Relaxed crystal structures

LuIr3B (Pm-3m), relaxed in r2SCAN:
{"group": "Pm-3m", "cell": {"a": 4.167}, "sites": [["Lu", "1a", 0, 0, 0], ["Ir", "3c", 0, 0.5, 0.5], ["B", "1b", 0.5, 0.5, 0.5]]}

LuTiTaB6 (P-6m2), relaxed in r2SCAN:
{"group": "P-6m2", "cell": {"a": 5.369, "c": 3.398}, "sites": [["Lu", "1a", 0, 0, 0], ["Ti", "1c", "1/3", "2/3", 0], ["Ta", "1e", "2/3", "1/3", 0], ["B", "6m", 0.3369, -0.0015, 0.5]]}

LuCo4B4 (P42/nmc), no spin, relaxed in r2SCAN:
{"group": "P4_2/nmc", "origin": 1, "cell": {"a": 4.945, "c": 6.872}, "sites": [["Lu", "2b", 0, 0, 0.5], ["Co", "8g", 0, 0.2463, 0.1374], ["B", "8g", 0, 0.3233, 0.8411]]}

LuHfTaB6 (P-6m2), relaxed in r2SCAN:
{"group": "P-6m2", "cell": {"a": 5.429, "c": 3.472}, "sites": [["Lu", "1a", 0, 0, 0], ["Hf", "1c", "1/3", "2/3", 0], ["Ta", "1e", "2/3", "1/3", 0], ["B", "6m", 0.3375, 0.0027, 0.5]]}

LuTiVB6 (P-6m2), relaxed in r2SCAN:
{"group": "P-6m2", "cell": {"a": 5.312, "c": 3.33}, "sites": [["Lu", "1a", 0, 0, 0], ["Ti", "1c", "1/3", "2/3", 0], ["V", "1e", "2/3", "1/3", 0], ["B", "6m", 0.3408, 0.0024, 0.5]]}

LuTiTaB6 (P6mm), no spin, relaxed in r2SCAN:
{"group": "P6mm", "cell": {"a": 3.092, "c": 10.27}, "sites": [["Lu", "1a", 0, 0, 0], ["Ti", "1a", 0, 0, 0.3412], ["Ta", "1a", 0, 0, 0.6552], ["B", "2b", "1/3", "2/3", 0.1847], ["B", "2b", "1/3", "2/3", 0.4936], ["B", "2b", "1/3", "2/3", 0.8187]]}
